Relaxed structures from a DFT study of one Y atom on free-standing monolayer 1H-TaS2 with O in place of one S of the upper face

They can include metastable forms and reference structures, such as a clean host or a free molecule. Learned potentials proposed many of the starting structures, and made any amorphous part.

A slab (OS31Ta16Y), relaxed in rev-vdW-DF2:
49
Lattice="13.3021 0 0 -6.6511 11.52 0 0 0 17" pbc="T T F"
S 13.288 0.01 6.323
S 3.343 0.016 6.48
S 6.64 0.013 6.54
S 9.96 0.003 6.503
S 1.674 2.896 6.499
S 4.993 2.886 6.517
S 11.621 2.902 6.478
S 0.01 5.769 6.521
S 3.321 5.759 6.524
S 6.668 5.758 6.545
S 1.668 8.635 6.515
S 4.97 8.623 6.531
S 8.319 8.609 6.48
S 8.311 2.904 6.576
S 9.954 5.759 6.581
S -1.658 8.642 6.552
Ta 11.677 0.963 7.948
Ta 6.683 9.654 7.938
Ta 1.619 0.923 7.97
Ta 4.971 0.986 8.086
Ta 8.332 0.95 8.086
Ta -0.012 3.825 8.061
Ta 3.346 3.836 8.087
Ta 6.609 3.844 8.119
Ta 10.032 3.803 8.128
Ta -1.636 6.69 8.105
Ta 1.674 6.737 8.093
Ta 4.991 6.677 8.08
Ta 8.289 6.754 8.125
Ta -3.367 9.628 8.052
Ta 0.056 9.603 8.093
Ta 3.309 9.616 8.075
O 0.028 0.031 9.084
S 3.256 0.022 9.61
S 6.629 0.015 9.646
S 1.642 2.816 9.597
S 5.029 8.625 9.638
S -5.046 8.75 9.647
S -1.686 8.668 9.622
S 9.99 0.049 9.675
S -1.589 2.782 9.658
S 4.965 2.87 9.681
S 8.308 2.886 9.655
S 0.02 5.737 9.659
S 3.319 5.749 9.659
S 6.648 5.765 9.68
S 9.963 5.768 9.671
S 1.679 8.642 9.676
Y 5.563 10.871 10.677

A slab (OS31Ta16Y), relaxed in rev-vdW-DF2:
49
Lattice="13.3021 0 0 -6.6511 11.52 0 0 0 17" pbc="T T F"
S 6.64 11.511 6.321
S 1.659 2.878 6.508
S 8.273 2.85 6.543
S 11.607 2.892 6.539
S -0.026 5.748 6.531
S 3.317 5.743 6.523
S 6.617 5.743 6.529
S 9.954 5.751 6.521
S -1.674 8.615 6.524
S 1.636 8.621 6.549
S 4.968 8.604 6.479
S 8.293 8.608 6.509
S -3.321 11.515 6.497
S 3.273 11.517 6.489
S 6.638 0.005 6.566
S 4.976 2.859 6.574
Ta 11.657 0.892 7.946
Ta 1.609 0.91 7.95
Ta 6.614 9.651 7.975
Ta 4.952 0.923 8.127
Ta 8.331 0.949 8.124
Ta 0.013 3.822 8.077
Ta 3.298 3.84 8.09
Ta 9.907 3.845 8.08
Ta 6.659 3.852 8.122
Ta -1.686 6.688 8.093
Ta 1.655 6.66 8.094
Ta 4.975 6.717 8.09
Ta 8.287 6.678 8.089
Ta -3.338 9.591 8.064
Ta -0.037 9.596 8.104
Ta 3.353 9.597 8.055
O 6.637 11.46 9.096
S 11.58 2.841 9.636
S 1.67 8.631 9.627
S 5.017 8.674 9.619
S 8.242 8.677 9.592
S -3.466 11.497 9.642
S 3.425 11.501 9.646
S 1.688 2.832 9.678
S 4.965 2.87 9.66
S 8.292 2.863 9.683
S -0.026 5.734 9.663
S 3.323 5.756 9.668
S 6.618 5.773 9.675
S 9.948 5.755 9.664
S -1.705 8.621 9.656
S -0.01 11.51 9.683
Y -0.04 1.266 10.679

A slab (OS31Ta16Y), relaxed in rev-vdW-DF2:
49
Lattice="13.3021 0 0 -6.6511 11.52 0 0 0 17" pbc="T T F"
Y -0.002 2.053 6.182
S 6.65 11.345 7.272
S 3.351 0.019 7.548
S 6.648 0.027 7.6
S 9.949 0.019 7.551
S 1.82 2.952 7.578
S 11.479 2.954 7.579
S 0 5.787 7.551
S 3.366 5.772 7.611
S 9.93 5.777 7.615
S -1.664 8.632 7.598
S 1.661 8.627 7.595
S 5.001 8.59 7.612
S 8.294 8.59 7.607
S 5.016 2.902 7.679
S 8.278 2.903 7.684
S 6.646 5.766 7.656
Ta 1.592 0.883 9.047
Ta 11.712 0.884 9.05
Ta 0 3.854 9.104
Ta -1.68 6.677 9.15
Ta -3.354 9.621 9.125
Ta 0.009 9.624 9.149
Ta 3.35 9.621 9.128
Ta 6.653 9.677 9.12
Ta 4.988 0.943 9.188
Ta 8.317 0.939 9.189
Ta 3.368 3.907 9.238
Ta 9.935 3.911 9.24
Ta 1.689 6.682 9.152
Ta 4.987 6.699 9.222
Ta 8.298 6.702 9.221
Ta 6.648 3.885 9.265
O -0.004 0.023 10.031
S 1.62 2.798 10.629
S 11.674 2.798 10.628
S 3.23 0.024 10.676
S 10.068 0.024 10.678
S -0.002 5.741 10.691
S -1.679 8.646 10.684
S 1.672 8.642 10.69
S 5.02 8.705 10.71
S 8.274 8.706 10.711
S 4.97 2.852 10.782
S 8.321 2.853 10.779
S -3.312 5.8 10.79
S 3.302 5.793 10.796
S 6.645 5.804 10.818
S -0.004 11.514 10.751

A slab (OS31Ta16Y), relaxed in rev-vdW-DF2:
49
Lattice="13.3021 0 0 -6.6511 11.52 0 0 0 17" pbc="T T F"
Y 11.502 1.034 6.085
S -6.607 11.495 7.451
S -1.675 2.943 7.726
S 1.688 2.88 7.724
S 3.326 5.756 7.734
S 5.001 8.617 7.723
S 3.262 11.496 7.731
S 3.329 0.025 7.757
S 6.64 0.004 7.755
S 4.973 2.89 7.774
S 8.305 2.885 7.759
S 0.002 5.774 7.761
S 6.635 5.764 7.782
S 9.966 5.763 7.757
S -1.661 8.64 7.76
S 1.649 8.63 7.754
S 8.292 8.625 7.751
Ta 1.588 0.947 9.266
Ta 11.729 0.91 9.254
Ta 5.014 0.968 9.336
Ta 8.261 0.986 9.348
Ta 0.047 3.835 9.306
Ta 6.656 3.827 9.341
Ta 3.306 3.869 9.323
Ta 9.932 3.866 9.347
Ta -1.677 6.709 9.329
Ta 1.698 6.707 9.322
Ta 4.947 6.724 9.324
Ta 8.323 6.703 9.336
Ta -3.339 9.602 9.305
Ta 0.008 9.614 9.329
Ta 3.349 9.551 9.306
Ta 6.626 9.668 9.263
O -6.643 11.512 10.202
S 3.255 0.02 10.849
S 10.034 0.009 10.801
S 11.659 2.822 10.806
S 1.651 2.819 10.863
S 4.957 2.888 10.888
S 8.313 2.881 10.908
S -3.326 5.768 10.913
S 0 5.751 10.874
S 3.318 5.761 10.91
S 6.629 5.779 10.881
S 1.669 8.644 10.881
S -1.678 8.65 10.879
S 5.036 8.681 10.863
S 8.258 8.692 10.853
S -0.011 11.512 10.915

A slab (OS31Ta16Y), relaxed in rev-vdW-DF2:
49
Lattice="13.3021 0 0 -6.6511 11.52 0 0 0 17" pbc="T T F"
S -4.946 8.624 6.12
S 0.19 0.123 6.227
S -1.579 2.954 6.243
S -1.536 8.639 6.189
S 4.996 8.626 6.228
S 6.727 0.02 6.256
S 10.004 0.014 6.269
S 5.044 2.934 6.295
S 8.399 2.92 6.292
S -3.254 5.733 6.289
S 3.371 5.742 6.337
S 6.727 5.757 6.313
S 1.7 8.65 6.267
S 0.09 5.739 6.351
S 1.746 2.789 6.57
S 3.257 0.122 7.631
Ta 6.671 9.616 7.613
Ta 11.661 1.043 7.706
Ta -3.236 9.293 7.718
Ta -1.627 6.727 7.847
Ta 5.06 6.742 7.846
Ta 8.413 6.756 7.83
Ta 0.077 9.628 7.843
Ta 3.327 9.586 7.826
Ta 8.383 1.03 7.86
Ta 5.361 1.151 7.875
Ta 0.001 3.835 7.941
Ta 6.76 3.838 7.885
Ta 10.06 3.837 7.872
Ta 1.732 6.792 7.882
Ta 3.427 3.898 7.95
Ta 1.261 1.128 8.462
O 6.365 11.344 8.775
S -5.008 8.783 9.32
S 10.057 0.02 9.413
S -3.269 5.775 9.422
S 0.037 5.818 9.433
S 6.745 5.808 9.401
S -1.625 8.701 9.405
S 1.707 8.69 9.442
S 5.074 8.698 9.391
S 6.738 0 9.468
S -1.599 2.807 9.486
S 5.075 2.927 9.512
S 8.408 2.912 9.456
S 3.412 5.845 9.454
S 1.768 3.201 9.625
Y 5.741 10.968 10.707
S 1.411 0.512 10.88

A slab (OS31Ta16Y), relaxed in rev-vdW-DF2:
49
Lattice="13.3021 0 0 -6.6511 11.52 0 0 0 17" pbc="T T F"
S 6.742 0.008 5.591
S 10.03 0.048 5.65
S 4.958 2.923 5.641
S 8.359 2.881 5.564
S -3.259 5.796 5.578
S 6.658 5.759 5.63
S 4.98 8.615 5.633
S -4.991 8.666 5.566
S -1.589 8.706 5.566
S 0.094 0.007 5.665
S -1.543 2.874 5.701
S 0.031 5.78 5.674
S 3.366 5.765 5.726
S 1.727 8.654 5.689
S 1.723 2.819 5.85
Ta 9.926 3.891 7.12
Ta 8.35 6.708 7.146
Ta -3.29 9.438 7.106
Ta 6.581 9.651 7.108
Ta 11.733 0.877 7.167
Ta 8.361 1.023 7.207
Ta 5.285 1.102 7.169
Ta 6.763 3.814 7.189
Ta 5.06 6.749 7.242
Ta -1.646 6.793 7.174
Ta 0.014 9.644 7.199
Ta 3.387 9.674 7.229
Ta 0.148 3.92 7.254
Ta 3.291 3.888 7.298
Ta 1.68 6.747 7.268
S 3.158 0.227 7.808
O 13.223 0.058 8.601
S 11.591 2.949 8.694
S 6.718 5.748 8.748
S -3.273 5.774 8.715
S 6.723 0.037 8.799
S 10.048 0.063 8.803
S 5.046 2.925 8.79
S 8.383 2.925 8.783
S 3.396 5.836 8.827
S -0.034 5.855 8.8
S 8.314 8.57 8.753
S -1.674 8.711 8.768
S 1.695 8.704 8.772
S 5.045 8.703 8.791
S 1.689 3.126 9.109
Ta -5.06 10.836 9.249
Y -0.084 1.72 10.187
S -5.144 11.481 11.436

A slab (OS31Ta16Y), relaxed in rev-vdW-DF2:
49
Lattice="13.3021 0 0 -6.6511 11.52 0 0 0 17" pbc="T T F"
S -1.625 3.073 5.444
S 8.27 2.909 5.516
S 3.206 11.487 5.452
S 6.641 0.011 5.585
S 4.931 2.88 5.648
S 1.718 2.959 5.633
S -3.314 5.851 5.604
S 0.008 5.861 5.638
S -1.634 8.708 5.649
S 3.378 5.834 5.703
S 6.627 5.784 5.667
S 1.682 8.675 5.664
S -4.998 8.717 5.764
S 5.088 8.756 5.758
S 0.135 0.165 6.324
Ta 11.419 1.136 6.751
Ta 8.323 1.024 7.138
Ta 9.869 3.888 7.076
Ta 0.138 3.956 7.131
Ta 5.255 1.063 7.237
Ta 6.732 3.805 7.191
Ta 3.251 3.89 7.203
Ta 8.319 6.687 7.229
Ta -1.663 6.782 7.216
Ta 1.675 6.782 7.242
Ta 3.314 9.631 7.219
Ta -0.006 9.664 7.228
Ta 5.046 6.779 7.268
Ta -3.27 9.411 7.276
Ta 6.673 9.514 7.466
S 3.102 0.206 7.887
S -1.671 2.911 8.548
S 10.129 0.105 8.639
S 8.366 2.895 8.75
S -3.269 5.694 8.737
S 6.74 0.063 8.828
S 4.973 2.934 8.771
S 6.653 5.706 8.781
S -0.014 5.801 8.761
S 3.353 5.804 8.787
S 1.682 8.705 8.796
S 1.644 3.096 8.948
S -1.585 8.678 8.866
S 4.945 8.674 8.904
S 8.412 8.387 8.982
O 6.925 11.001 9.094
Ta -4.625 10.641 9.648
Y -0.018 1.467 9.941
S 1.916 0.376 11.556

A slab (OS31Ta16Y), relaxed in rev-vdW-DF2:
49
Lattice="13.3021 0 0 -6.6511 11.52 0 0 0 17" pbc="T T F"
S -1.607 3.102 6.179
S 7.976 8.527 6.201
S -1.449 8.698 6.157
S 3 11.489 6.2
S 9.95 5.698 6.264
S 8.19 2.884 6.405
S 6.48 5.651 6.415
S 0.014 5.899 6.352
S 1.616 8.711 6.444
S 3.283 5.819 6.547
S 4.938 8.728 6.517
S 6.34 0.134 6.672
S 4.772 2.807 6.8
S 1.606 2.863 6.839
S 6.564 11.509 6.908
Ta 11.266 1.163 7.402
Ta -3.383 9.033 7.357
S -3.511 11.488 7.593
Ta 8.285 6.548 7.835
Ta 9.943 3.837 7.876
Ta -1.757 6.745 7.883
Ta 8.228 1.019 8.008
Ta -0.028 4.202 8.023
Ta 5.001 6.794 8.041
Ta -0.006 9.685 8.04
Ta 3.228 9.671 7.991
Ta 6.64 3.818 8.075
Ta 1.611 6.848 8.051
Ta 6.682 9.408 8.189
Ta 3.193 4.051 8.261
Ta 5.069 1.126 8.632
Y 1.018 1.312 9.017
S -1.491 2.679 9.332
S 10.097 0.128 9.371
S -1.887 8.793 9.411
S 9.981 5.679 9.454
S 8.337 8.254 9.507
S 8.392 2.916 9.559
S 6.657 5.77 9.552
S -0.148 6.009 9.608
S 1.644 8.756 9.616
S 4.926 8.772 9.648
S 3.32 6.058 9.665
Ta -3.821 10.414 9.725
O -5.737 10.768 9.707
S 4.965 3.224 9.839
S 0.156 11.499 9.787
S 1.582 3.561 10.026
S 3.723 0.678 10.843

A slab (OS31Ta16Y), relaxed in rev-vdW-DF2:
49
Lattice="13.3021 0 0 -6.6511 11.52 0 0 0 17" pbc="T T F"
S 3.227 10.548 5.888
S 6.717 10.926 6.371
S 10.719 2.665 6.492
Ta 9.22 0.881 7.008
S 5.141 8.327 7.022
S 1.449 8.401 7.24
S -4.686 8.546 7.304
S -3.198 5.829 7.392
S -1.594 8.64 7.443
S 6.686 5.739 7.51
S 6.808 0.113 7.601
S 8.024 2.982 7.586
S 3.322 5.622 7.552
S 3.331 0.106 7.741
S 4.943 2.913 7.698
S 0.033 5.55 7.709
Y 12.53 1.324 7.816
S 1.544 2.767 7.913
Ta 3.352 9.403 8.234
Ta 6.801 9.651 8.369
Ta 9.84 3.961 8.828
Ta 8.398 6.712 9.001
Ta 4.993 6.763 8.959
Ta 0.047 9.581 9.008
S 10.195 0.187 9.096
Ta 1.751 6.748 9.069
Ta -1.572 6.793 9.084
Ta -3.167 9.563 9.076
Ta 6.622 3.961 9.247
Ta 5.089 1.037 9.265
Ta 3.376 3.873 9.306
O -6.299 11.517 9.308
Ta 8.024 1.263 9.534
Ta 1.991 0.978 9.591
Ta 0.303 4.094 9.665
S -1.615 2.828 10.011
S 5.075 9.007 10.032
S 1.979 8.88 10.298
S -5.057 8.801 10.369
S -3.233 5.769 10.542
S 6.685 6.011 10.635
S 3.444 5.947 10.681
S -1.556 8.653 10.66
S 8.457 3.148 10.825
S 5.059 2.959 10.86
S 0.138 6.074 10.888
S -3.094 11.406 10.926
S 0.083 11.366 10.852
S 1.83 2.902 11.112

A slab (OS31Ta16Y), relaxed in rev-vdW-DF2:
49
Lattice="13.3021 0 0 -6.6511 11.52 0 0 0 17" pbc="T T F"
S 8.652 1.622 5.062
S 4.755 11.423 6.482
Ta 9.666 1.355 6.949
S 11.134 3.181 7.399
S 8.138 2.874 8.283
Y -0.686 1.225 8.427
S -3.211 5.928 8.377
S 0.025 11.402 8.413
S 6.697 5.761 8.536
S 1.786 8.532 8.507
S -4.872 8.649 8.544
S -1.54 8.605 8.525
S 4.994 2.843 8.552
S 3.418 5.675 8.607
S 5.192 8.653 8.553
S -3.273 11.477 8.6
S 1.628 2.712 8.724
S 0.122 5.595 8.687
S 10.317 0.104 9.562
Ta 9.929 3.894 9.608
Ta 8.173 0.986 9.939
O -6.365 11.429 10.024
Ta 5.108 0.942 10.109
Ta 6.718 3.814 10.066
Ta -1.531 6.745 10.1
Ta 5.061 6.669 10.141
Ta 8.408 6.665 10.068
Ta 3.399 9.297 10.093
Ta 0.122 9.541 10.088
Ta 3.446 3.785 10.2
Ta 1.825 6.673 10.196
Ta -3.171 9.54 10.153
Ta 6.858 9.457 10.155
Ta 2.02 0.845 10.353
Ta 0.378 3.962 10.505
S 11.77 2.642 10.694
S 8.566 2.826 11.433
S -3.162 5.553 11.473
S 0.182 11.486 11.63
S 5.159 2.833 11.697
S 6.792 5.702 11.652
S -4.841 8.553 11.713
S -1.51 8.583 11.704
S 1.797 8.653 11.739
S 5.149 8.708 11.723
S 3.487 5.714 11.755
S -3.068 11.406 11.83
S 1.875 2.743 11.938
S 0.118 5.842 11.874

A slab (OS31Ta16Y), relaxed in rev-vdW-DF2:
49
Lattice="13.3021 0 0 -6.6511 11.52 0 0 0 17" pbc="T T F"
S -3.231 10.553 5.888
S 6.575 10.932 6.378
S 2.573 2.669 6.501
Ta 4.074 0.885 7.012
S 8.155 8.33 7.024
S -1.455 8.404 7.24
S 4.684 8.538 7.303
S 3.193 5.826 7.395
S 1.588 8.641 7.443
S 6.613 5.737 7.51
S 6.49 0.113 7.601
S 5.276 2.984 7.583
S 9.978 5.622 7.552
S 9.969 0.106 7.743
S 8.358 2.912 7.696
S -0.04 5.553 7.707
Y 0.774 1.32 7.831
S -1.545 2.768 7.915
Ta -3.356 9.407 8.234
Ta 6.493 9.651 8.37
Ta 3.458 3.957 8.83
Ta 4.9 6.711 9.002
Ta 8.303 6.761 8.96
Ta -0.052 9.583 9.009
S 3.104 0.186 9.104
Ta -1.755 6.75 9.069
Ta 1.569 6.789 9.083
Ta 3.158 9.56 9.076
Ta 6.68 3.957 9.247
Ta 8.211 1.038 9.268
Ta 9.92 3.873 9.306
O 6.292 11.514 9.319
Ta 5.276 1.263 9.531
Ta 11.306 0.981 9.595
Ta -0.304 4.096 9.665
S 1.611 2.83 10.022
S -5.081 9.005 10.032
S -1.984 8.882 10.298
S 5.052 8.797 10.368
S 3.227 5.767 10.543
S 6.613 6.007 10.634
S 9.856 5.946 10.682
S 1.551 8.652 10.66
S 4.841 3.146 10.826
S -0.083 11.368 10.85
S 8.242 2.958 10.863
S -0.143 6.076 10.888
S 3.093 11.402 10.928
S 11.47 2.905 11.112

A slab (OS31Ta16Y), relaxed in rev-vdW-DF2:
49
Lattice="13.3021 0 0 -6.6511 11.52 0 0 0 17" pbc="T T F"
S 3.326 1.925 5.251
Ta 3.28 1.895 7.419
S 1.459 2.963 8.415
S -3.347 11.308 8.419
S 5.032 2.913 8.519
S -0.15 5.739 8.521
S 3.242 5.765 8.504
S -1.751 8.532 8.502
S 1.561 8.591 8.526
S 4.889 8.603 8.543
S 3.245 11.447 8.545
S -0.032 11.456 8.509
S 8.242 2.836 8.553
S 11.546 2.783 8.591
S 6.578 5.727 8.566
S 9.857 5.676 8.579
S 8.177 8.604 8.59
Ta 4.975 0.871 10.07
Ta 8.214 0.95 10.12
Ta 6.594 3.807 10.14
Ta -0.133 3.886 10.127
Ta 3.224 3.877 10.065
Ta 4.904 6.637 10.116
Ta -1.794 6.682 10.114
Ta 1.542 6.671 10.078
Ta -3.354 9.453 10.121
Ta -0.118 9.536 10.079
Ta 3.189 9.512 10.123
Y 1.516 0.874 10.154
Ta 11.307 0.951 10.187
Ta 9.828 3.766 10.162
Ta 8.221 6.624 10.159
Ta 6.48 9.336 10.18
O 6.28 11.31 10.209
S 4.849 2.807 11.614
S 8.193 2.81 11.735
S 11.573 2.812 11.73
S 1.557 2.96 11.657
S -0.12 5.744 11.686
S 3.212 5.723 11.65
S 6.53 5.701 11.718
S 9.879 5.69 11.715
S -1.734 8.564 11.7
S 1.529 8.572 11.662
S 4.846 8.565 11.742
S 8.214 8.612 11.719
S -3.308 11.391 11.653
S -0.082 11.448 11.651
S 3.189 11.425 11.749

A slab (OS31Ta16Y), relaxed in rev-vdW-DF2:
49
Lattice="13.3021 0 0 -6.6511 11.52 0 0 0 17" pbc="T T F"
S 6.632 11.51 6.32
S 9.926 0.007 6.502
S 1.664 2.89 6.475
S 8.277 2.881 6.515
S 11.59 2.889 6.503
S -0.032 5.764 6.538
S 9.947 5.753 6.519
S -1.693 8.636 6.515
S 1.626 8.634 6.538
S 4.963 8.603 6.476
S 8.295 8.615 6.52
S -3.331 11.518 6.518
S -0.025 11.518 6.517
S 4.957 2.896 6.55
S 3.324 5.741 6.554
S 6.604 5.749 6.551
Ta 1.583 0.95 7.946
Ta 6.601 9.644 7.948
Ta 11.689 0.91 7.977
Ta 4.991 0.97 8.076
Ta 8.276 0.981 8.084
Ta 0.002 3.79 8.052
Ta 3.272 3.812 8.118
Ta 6.651 3.821 8.116
Ta 9.922 3.832 8.085
Ta -1.71 6.733 8.087
Ta 1.667 6.696 8.097
Ta 4.968 6.749 8.119
Ta 8.288 6.683 8.079
Ta -3.346 9.592 8.069
Ta -0.053 9.603 8.085
Ta 3.352 9.592 8.052
O 13.241 0.014 9.104
S 3.299 0.042 9.648
S 10.01 0.015 9.59
S 11.626 2.812 9.591
S -0.04 5.732 9.627
S 8.246 8.614 9.65
S 1.649 8.658 9.626
S 6.636 0 9.655
S 1.578 2.774 9.652
S 4.96 2.877 9.665
S 8.304 2.865 9.677
S 3.308 5.749 9.68
S 9.952 5.743 9.657
S 6.621 5.755 9.667
S -1.702 8.642 9.662
S 5.018 8.735 9.653
Y -5.556 10.872 10.68

A slab (OS31Ta16Y), relaxed in rev-vdW-DF2:
49
Lattice="13.3021 0 0 -6.6511 11.52 0 0 0 17" pbc="T T F"
S 8.147 8.465 5.875
S 2.982 11.494 5.973
S -1.653 3.121 6.074
S 4.796 8.531 6.057
S -1.593 8.725 6.088
S 9.904 5.73 6.179
S 1.518 8.669 6.237
S 8.143 2.904 6.312
S 6.489 5.599 6.27
S -0.063 5.862 6.251
S 3.21 5.665 6.409
S 6.311 0.138 6.62
S 13.278 0.036 6.806
S 4.755 2.725 6.797
S 1.552 2.765 6.834
Ta 11.223 1.134 7.236
Ta -3.478 9.248 7.36
Ta 6.499 9.297 7.521
Ta 8.213 6.666 7.698
Ta 3.229 9.617 7.685
Ta 9.901 3.851 7.762
Ta 4.937 6.731 7.82
Ta -1.814 6.786 7.763
S 3.088 0.114 7.913
Ta 8.265 1.016 7.868
Ta -0.067 4.145 7.919
Ta 1.584 6.823 7.877
Ta -0.011 9.636 7.905
Ta 6.596 3.842 7.994
Ta 3.181 3.997 8.212
Ta 5.203 1.117 8.711
S 10.143 0.04 9.16
Y 0.757 1.211 9.175
S 11.704 2.694 9.209
S 8.214 8.607 9.175
S 9.889 5.778 9.323
S -1.887 8.794 9.314
S 4.964 8.79 9.263
S 8.379 2.911 9.443
S 6.621 5.843 9.403
S 1.698 8.733 9.403
S -0.182 5.997 9.452
S 3.296 6.038 9.517
S 0.346 11.414 9.666
S 4.962 3.215 9.842
S 1.54 3.495 9.958
Ta -3.64 10.557 10.048
O -5.3 11.201 10.529
S 4.421 0.431 11.125

A slab (OS31Ta16Y), relaxed in rev-vdW-DF2:
49
Lattice="13.3021 0 0 -6.6511 11.52 0 0 0 17" pbc="T T F"
S 8.994 0.824 5.067
Ta 9.506 1.563 7.04
S 11.197 3.134 7.171
S 6.676 10.735 7.154
S 4.916 8.424 8.138
S 8.033 2.972 8.187
S -3.211 5.866 8.21
S -4.711 8.535 8.195
S 1.64 8.473 8.273
S -1.535 8.606 8.342
S -0.059 11.475 8.305
S 6.642 5.777 8.363
Y -0.648 1.27 8.453
S 4.915 2.873 8.498
S 3.321 5.64 8.476
S 3.288 0.039 8.584
S 0.074 5.563 8.579
S 3.502 11.511 8.711
S 1.603 2.737 8.751
Ta 6.743 9.602 9.276
Ta 9.913 3.915 9.552
Ta 3.283 9.342 9.747
Ta 8.184 1.012 9.803
Ta 8.393 6.655 9.845
Ta 4.975 6.693 9.938
Ta -3.153 9.518 9.944
Ta 0.101 9.588 9.929
Ta 5.104 0.967 10.038
Ta 6.674 3.878 9.965
Ta -1.572 6.755 9.957
Ta 1.743 6.696 10.051
O -6.34 11.476 10.094
Ta 3.391 3.849 10.162
Ta 1.969 0.922 10.436
Ta 0.269 4.02 10.466
S 11.696 2.613 10.68
S -5.035 8.735 11.237
S 5.172 8.93 11.188
S 8.503 2.833 11.326
S -3.235 5.621 11.349
S 6.747 5.843 11.481
S -1.559 8.611 11.548
S 1.797 8.705 11.521
S 0.178 11.5 11.51
S 5.141 2.883 11.623
S 3.446 5.83 11.64
S -3.07 11.383 11.749
S 0.074 5.927 11.789
S 1.822 2.843 11.933

A slab (OS31Ta16Y), relaxed in rev-vdW-DF2:
49
Lattice="13.3021 0 0 -6.6511 11.52 0 0 0 17" pbc="T T F"
Y -4.918 10.561 6.183
S 13.106 0.149 7.279
S 4.947 8.672 7.549
S 6.636 0.091 7.615
S 9.897 0.1 7.627
S 3.427 0.16 7.58
S 1.649 2.953 7.55
S 11.541 2.95 7.617
S -0.05 5.826 7.606
S 3.305 5.804 7.598
S 9.919 5.778 7.616
S 8.255 8.524 7.566
S -1.684 8.69 7.558
S 1.607 8.707 7.596
S 8.275 2.941 7.664
S 4.977 2.96 7.669
S 6.608 5.783 7.682
Ta 6.586 9.753 9.045
Ta 1.522 0.993 9.051
Ta 11.675 0.98 9.134
Ta -0.033 3.857 9.13
Ta -3.364 9.648 9.104
Ta 3.316 9.659 9.134
Ta 5.031 1.037 9.237
Ta 8.246 1.033 9.23
Ta 3.272 3.902 9.186
Ta 9.919 3.91 9.227
Ta 8.305 6.721 9.236
Ta -1.747 6.778 9.154
Ta 1.66 6.772 9.152
Ta 4.928 6.796 9.188
Ta -0.054 9.692 9.156
Ta 6.638 3.869 9.262
O -0.026 0.045 10.036
S 3.194 0.068 10.627
S 8.216 8.779 10.637
S 10.002 0.061 10.712
S 1.594 2.851 10.681
S 11.628 2.881 10.718
S -0.046 5.809 10.685
S -1.728 8.715 10.689
S 1.623 8.71 10.697
S 5.012 8.774 10.681
S 6.615 0.028 10.797
S 4.909 2.947 10.788
S 8.303 2.927 10.817
S -3.34 5.827 10.794
S 3.275 5.819 10.754
S 6.588 5.847 10.777
